Relaxed surfaces of TaW (Fd-3m)

Miller indices refer to the conventional cell with roughly a = 6.5 Å. A slab's termination, or an adsorbate's site, needn't be the most stable one. Unless it was free, the lattice is the bulk crystal's, which may come from another functional.

A (110) slab (8 Ta and 8 W atoms), relaxed in r2SCAN:
16
Lattice="4.56 0 0 0 6.4488 0 0 0 21.74" pbc="T T F"
Ta 3.42 0.834 7.436
Ta 1.14 5.614 7.436
W 1.14 2.437 7.577
W 3.42 4.011 7.577
W 1.14 0.798 9.699
Ta 3.42 2.412 9.741
Ta 1.14 4.037 9.741
W 3.42 5.651 9.699
Ta 3.42 0.812 11.999
W 1.14 2.427 12.041
W 3.42 4.022 12.041
Ta 1.14 5.636 11.999
W 1.14 0.787 14.163
W 3.42 5.662 14.163
Ta 3.42 2.39 14.304
Ta 1.14 4.059 14.304

A (110) slab with O added as an adsorbate (1 O, 16 Ta and 16 W atoms), relaxed in r2SCAN with the first 16 atoms held:
33
Lattice="4.56 6.4488 0 -4.56 6.4488 0 0 0 21.74" pbc="T T F"
Ta -3.42 5.614 6.186
Ta 1.14 5.614 6.186
Ta -1.14 7.283 6.186
Ta 3.42 7.283 6.186
W 1.14 2.437 6.327
W -1.14 4.011 6.327
W 1.14 8.886 6.327
W -1.14 10.46 6.327
W -1.14 5.651 8.449
W 3.42 5.651 8.449
W -3.42 7.247 8.449
W 1.14 7.247 8.449
Ta -1.14 2.412 8.491
Ta 1.14 4.037 8.491
Ta -1.14 8.861 8.491
Ta 1.14 10.486 8.491
Ta -1.143 7.254 10.739
Ta 3.42 7.267 10.736
W 1.132 2.426 10.795
W -1.135 4.022 10.801
Ta -3.43 5.633 10.757
Ta 1.138 5.638 10.751
W 1.139 8.872 10.796
W -1.146 10.467 10.795
W -1.159 5.692 12.923
W -3.441 7.237 12.916
W 1.143 7.218 12.918
W 3.408 5.641 12.967
Ta -1.155 2.353 13.063
Ta 1.06 4.063 13.104
Ta -1.159 8.868 13.082
Ta 1.205 10.499 13.062
O -1.66 10.493 14.177

A (110) slab with O added as an adsorbate (1 O, 16 Ta and 16 W atoms), relaxed in r2SCAN with the first 16 atoms held:
33
Lattice="4.56 6.4488 0 -4.56 6.4488 0 0 0 21.74" pbc="T T F"
Ta -3.42 5.614 6.186
Ta 1.14 5.614 6.186
Ta -1.14 7.283 6.186
Ta 3.42 7.283 6.186
W 1.14 2.437 6.327
W -1.14 4.011 6.327
W 1.14 8.886 6.327
W -1.14 10.46 6.327
W -1.14 5.651 8.449
W 3.42 5.651 8.449
W -3.42 7.247 8.449
W 1.14 7.247 8.449
Ta -1.14 2.412 8.491
Ta 1.14 4.037 8.491
Ta -1.14 8.861 8.491
Ta 1.14 10.486 8.491
Ta -1.14 7.239 10.737
Ta 3.42 7.286 10.73
W 1.142 2.427 10.798
W -1.14 4.024 10.808
Ta -3.431 5.636 10.757
Ta 1.151 5.636 10.757
W 1.138 8.876 10.798
W -1.14 10.468 10.783
W -1.14 5.653 12.92
W -3.439 7.234 12.921
W 1.159 7.234 12.921
W 3.42 5.681 12.96
Ta -1.14 2.4 13.066
Ta 1.133 4.058 13.091
Ta -1.14 8.824 13.068
Ta 1.147 10.506 13.091
O -1.14 10.508 14.16
